Relaxed surfaces of Bi6IrO12 (R-3)

Miller indices refer to the conventional cell with roughly a = 10.3 Å, c = 9.5 Å. A slab's termination, or an adsorbate's site, needn't be the most stable one. Unless it was free, the lattice is the bulk crystal's, which may come from another functional.

A (10-10) slab (48 Bi, 8 Ir and 96 O atoms), relaxed in r2SCAN with the first 56 atoms held:
152
Lattice="10.3439 0 0 0 18.6583 0 0 0 27.7461" pbc="T T F"
Bi 5.92 3.188 11.558
Bi 5.92 12.517 11.558
Bi 8.096 0.078 11.946
Bi 8.096 9.408 11.946
O 8.453 2.592 12.022
O 8.769 7.287 11.975
O 8.453 11.922 12.022
O 8.769 16.616 11.975
Ir 0 6.219 12.38
Ir 0 15.549 12.38
O 1.89 0.517 12.738
O 1.89 9.847 12.738
Bi 2.248 3.031 12.814
O 1.575 5.152 12.785
Bi 2.248 12.36 12.814
O 1.575 14.481 12.785
Bi 4.424 9.251 13.202
Bi 4.424 18.58 13.202
O 9.206 5.152 13.542
O 9.206 14.481 13.542
Bi 6.672 6.298 13.636
O 4.537 6.737 13.55
Bi 6.672 15.627 13.636
O 4.537 16.066 13.55
O 9.089 0.517 13.838
O 4.735 2.042 13.8
O 9.089 9.847 13.838
O 4.735 11.371 13.8
O 0.437 7.287 13.946
O 6.427 8.812 13.908
O 0.437 16.616 13.946
O 6.427 18.141 13.908
Bi 8.844 3.031 14.11
Bi 8.844 12.36 14.11
O 0.635 2.592 14.196
O 6.31 4.177 14.204
O 0.635 11.922 14.196
O 6.31 13.506 14.204
Bi 0.748 0.078 14.544
Bi 0.748 9.408 14.544
Bi 2.924 6.298 14.932
Bi 2.924 15.627 14.932
O 3.597 4.177 14.961
O 3.282 8.812 15.008
O 3.597 13.506 14.961
O 3.282 18.141 15.008
Ir 5.172 3.11 15.366
Ir 5.172 12.439 15.366
O 7.062 6.737 15.724
O 7.062 16.066 15.724
O 6.747 2.042 15.771
Bi 7.42 9.251 15.8
O 6.747 11.371 15.771
Bi 7.42 18.58 15.8
Bi 9.596 6.141 16.188
Bi 9.596 15.47 16.188
Bi 4.471 6.296 7.391
Bi 4.472 15.626 7.391
O 4.546 3.636 7.612
O 4.546 12.965 7.612
Bi 6.539 3.145 7.765
Bi 6.539 12.473 7.765
O 6.373 5.742 8.011
O 4.648 8.289 8.037
O 6.373 15.071 8.011
O 4.647 17.618 8.037
O 6.187 1.161 8.405
O 6.187 10.49 8.406
Bi 2.97 3.222 8.99
O 3.3 5.727 9.018
Bi 2.97 12.551 8.989
O 3.3 15.057 9.018
O 3.553 1.166 9.259
O 3.553 10.495 9.259
Ir 5.116 0.054 9.524
Ir 5.116 9.383 9.524
O 7.051 3.615 9.737
O 7.051 12.944 9.738
Bi 7.393 6.282 9.851
Bi 7.393 15.611 9.851
O 6.665 8.308 9.953
O 6.665 17.637 9.953
Bi 9.603 2.979 10.3
Bi 9.603 12.309 10.3
O 9.746 0.591 10.636
O 9.746 9.92 10.635
Bi 1.485 0.023 10.689
O 3.979 8.314 10.706
Bi 1.485 9.352 10.689
O 3.979 17.643 10.706
O 3.926 3.676 10.808
O 3.926 13.005 10.808
O 1.273 2.633 10.925
O 9.841 5.085 10.904
O 1.273 11.962 10.925
O 9.841 14.414 10.904
O 5.586 1.082 11.118
Bi 3.603 6.185 11.108
O 5.586 10.412 11.118
Bi 3.603 15.514 11.108
O 5.857 5.763 11.203
O 5.857 15.092 11.203
O 1.189 7.267 11.271
O 1.189 16.596 11.271
O 3.983 2.062 16.475
O 9.658 3.566 16.543
O 3.982 11.391 16.475
O 9.658 12.896 16.543
Bi 1.569 3.144 16.638
O 9.93 8.247 16.628
Bi 1.569 12.473 16.638
O 9.93 17.576 16.628
O 5.675 4.244 16.842
O 3.899 6.697 16.821
O 5.675 13.573 16.842
O 3.899 16.026 16.821
O 1.246 5.653 16.938
O 1.246 14.982 16.938
O 1.193 1.015 17.04
O 1.193 10.345 17.04
O 5.77 8.739 17.111
Bi 3.686 9.306 17.057
O 5.77 18.068 17.111
Bi 3.686 18.635 17.057
Bi 5.913 6.35 17.446
Bi 5.913 15.679 17.446
O 8.851 1.021 17.793
O 8.851 10.35 17.793
Bi 8.123 3.047 17.895
Bi 8.123 12.376 17.895
O 8.465 5.714 18.009
O 8.465 15.043 18.009
Ir 0.056 9.275 18.222
Ir 0.056 18.604 18.222
O 1.618 8.163 18.487
O 1.619 17.492 18.487
O 1.872 3.602 18.728
O 1.872 12.931 18.728
Bi 2.202 6.107 18.757
Bi 2.202 15.436 18.757
O 9.329 8.169 19.34
O 9.329 17.498 19.341
O 0.525 1.04 19.709
O 9.143 3.587 19.735
O 0.524 10.369 19.709
O 9.143 12.917 19.735
Bi 8.977 6.185 19.981
Bi 8.977 15.514 19.982
O 0.626 5.693 20.134
O 0.626 15.023 20.134
Bi 0.7 3.033 20.355
Bi 0.7 12.362 20.355
